Relaxed crystal structures

KBeNbO4 (Pna21), relaxed in r2SCAN:
{"group": "Pna2_1", "cell": {"a": 8.504, "b": 9.22, "c": 5.403}, "sites": [["K", "4a", 0.4934, 0.2116, 0.75], ["Nb", "4a", 0.1978, 0.0744, 0.2198], ["Be", "4a", 0.2932, 0.4145, 0.2208], ["O", "4a", 0.9836, 0.0672, 0.2336], ["O", "4a", 0.2549, 0.2555, 0.1039], ["O", "4a", 0.2788, 0.0384, 0.5316], ["O", "4a", 0.2757, 0.9357, 0.0015]]}

NbO(PO4) (P42/mbc), relaxed in r2SCAN:
{"group": "P4_2/mbc", "cell": {"a": 9.397, "c": 9.092}, "sites": [["Nb", "8h", 0.0928, 0.248, 0], ["P", "4b", 0, 0, 0.25], ["P", "4d", 0, 0.5, 0.25], ["O", "8h", 0.2654, 0.304, 0], ["O", "16i", 0.0926, 0.0954, 0.1528], ["O", "16i", -0.0011, 0.3679, 0.1522]]}

NbSiO3(PO4) (P21), relaxed in r2SCAN:
{"group": "P2_1", "cell": {"a": 8.677, "b": 8.657, "c": 7.92, "beta": 89.11}, "sites": [["Nb", "2a", 0.7455, -0.004, 0.2824], ["Nb", "2a", 0.7549, 0, 0.7756], ["Si", "2a", 0.8631, 0.6246, 0.1978], ["Si", "2a", 0.6246, 0.3817, 0.8032], ["P", "2a", 0.8717, 0.6257, 0.8028], ["P", "2a", 0.6175, 0.3793, 0.1974], ["O", "2a", 0.7605, 0.0232, 0.5022], ["O", "2a", 0.7393, 0.9731, 0.9977], ["O", "2a", 0.7367, 0.4968, 0.2671], ["O", "2a", 0.7644, 0.4959, 0.7359], ["O", "2a", 0.8362, 0.6365, 0.9945], ["O", "2a", 0.6092, 0.4139, 0.0061], ["O", "2a", 0.0327, 0.566, 0.2337], ["O", "2a", 0.8243, 0.7883, 0.2784], ["O", "2a", 0.0364, 0.5794, 0.7727], ["O", "2a", 0.8296, 0.777, 0.7222], ["O", "2a", 0.462, 0.4112, 0.2763], ["O", "2a", 0.6747, 0.2181, 0.2272], ["O", "2a", 0.467, 0.4315, 0.7192], ["O", "2a", 0.6721, 0.2072, 0.7706]]}

RbBeNbO4 (P21), relaxed in r2SCAN:
{"group": "P2_1", "cell": {"a": 9.136, "b": 5.327, "c": 8.818, "beta": 89.84}, "sites": [["Rb", "2a", 0.1902, 0.7118, 0.4989], ["Rb", "2a", 0.3163, 0.75, 0.9707], ["Nb", "2a", 0.0932, 0.2404, 0.1869], ["Nb", "2a", 0.4477, 0.2019, 0.6637], ["Be", "2a", 0.4187, 0.2409, 0.3031], ["Be", "2a", 0.1097, 0.2394, 0.806], ["O", "2a", 0.1499, 0.2142, 0.9867], ["O", "2a", 0.2459, 0.1662, 0.3169], ["O", "2a", 0.0298, 0.5594, 0.234], ["O", "2a", 0.9383, 0.0285, 0.2293], ["O", "2a", 0.49, 0.35, 0.4638], ["O", "2a", 0.2514, 0.1541, 0.7007], ["O", "2a", 0.4905, 0.5007, 0.7581], ["O", "2a", 0.5551, -0.0063, 0.7958]]}

CsBeNbO4 (P21), relaxed in r2SCAN:
{"group": "P2_1", "cell": {"a": 9.468, "b": 5.481, "c": 8.884, "beta": 89.38}, "sites": [["Cs", "2a", 0.183, 0.7118, 0.4943], ["Cs", "2a", 0.307, 0.7346, 0.9675], ["Nb", "2a", 0.0919, 0.2184, 0.1871], ["Nb", "2a", 0.45, 0.2143, 0.664], ["Be", "2a", 0.4194, 0.2515, 0.3032], ["Be", "2a", 0.1098, 0.2176, 0.8028], ["O", "2a", 0.1387, 0.2174, 0.9851], ["O", "2a", 0.249, 0.2032, 0.3082], ["O", "2a", -0.0072, 0.493, 0.2418], ["O", "2a", 0.9741, -0.0353, 0.2413], ["O", "2a", 0.4875, 0.3469, 0.4638], ["O", "2a", 0.2598, 0.19, 0.7057], ["O", "2a", 0.5049, 0.4997, 0.7552], ["O", "2a", 0.5426, -0.005, 0.7934]]}

AlNb2O2(PO4)3 (P1), relaxed in r2SCAN:
{"group": "P1", "cell": {"a": 5.099, "b": 5.092, "c": 12.992, "alpha": 77.53, "beta": 77.41, "gamma": 89.56}, "sites": [["Nb", "1a", 0.379, 0.013, 0.1766], ["Nb", "1a", 0.9606, 0.5936, 0.8192], ["Al", "1a", 0.7752, 0.2962, 0.4978], ["P", "1a", -0.0069, -0.0156, -0.0023], ["P", "1a", 0.7733, 0.8755, 0.3551], ["P", "1a", 0.1971, 0.2029, 0.6412], ["O", "1a", 0.3654, 0.3464, 0.177], ["O", "1a", 0.6265, 0.5854, 0.8202], ["O", "1a", 0.2383, 0.9757, 0.0476], ["O", "1a", 0.7403, -0.0141, 0.0859], ["O", "1a", 0.0128, 0.2383, 0.9083], ["O", "1a", 0.9808, 0.7393, 0.9488], ["O", "1a", 0.0272, 0.8622, 0.2683], ["O", "1a", 0.5289, 0.8568, 0.3062], ["O", "1a", 0.7768, 0.1407, 0.3912], ["O", "1a", 0.7602, 0.6419, 0.452], ["O", "1a", 0.1316, 0.4514, 0.689], ["O", "1a", 0.0875, 0.9524, 0.7286], ["O", "1a", 0.5001, 0.1856, 0.6042], ["O", "1a", 1.0675, 0.2198, 0.5446]]}

Nb2BP2O10(PO4) (P1), relaxed in r2SCAN:
{"group": "P1", "cell": {"a": 4.586, "b": 4.859, "c": 12.876, "alpha": 74.51, "beta": 76.44, "gamma": 79.41}, "sites": [["Nb", "1a", 0.373, 0.012, 0.182], ["Nb", "1a", 0.9907, 0.6254, 0.8128], ["B", "1a", 0.8073, 0.2415, 0.5017], ["P", "1a", 0.0268, -0.0031, -0.005], ["P", "1a", 0.819, 0.8168, 0.3731], ["P", "1a", 0.2318, 0.2347, 0.6292], ["O", "1a", 0.1433, 0.3263, 0.1784], ["O", "1a", 0.6149, 0.6209, 0.8177], ["O", "1a", 0.2749, 0.8737, 0.0621], ["O", "1a", 0.746, 0.1116, 0.07], ["O", "1a", 0.135, 0.2437, 0.8985], ["O", "1a", 0.9538, 0.767, 0.9481], ["O", "1a", 0.1194, 0.742, 0.2974], ["O", "1a", 0.5898, 0.9854, 0.3027], ["O", "1a", 0.8702, 0.0097, 0.4415], ["O", "1a", 0.6986, 0.5317, 0.44], ["O", "1a", 0.1667, 0.5145, 0.6676], ["O", "1a", 0.0956, 1.0046, 0.7251], ["O", "1a", 0.5762, 0.1542, 0.5997], ["O", "1a", 1.096, 0.259, 0.5287]]}
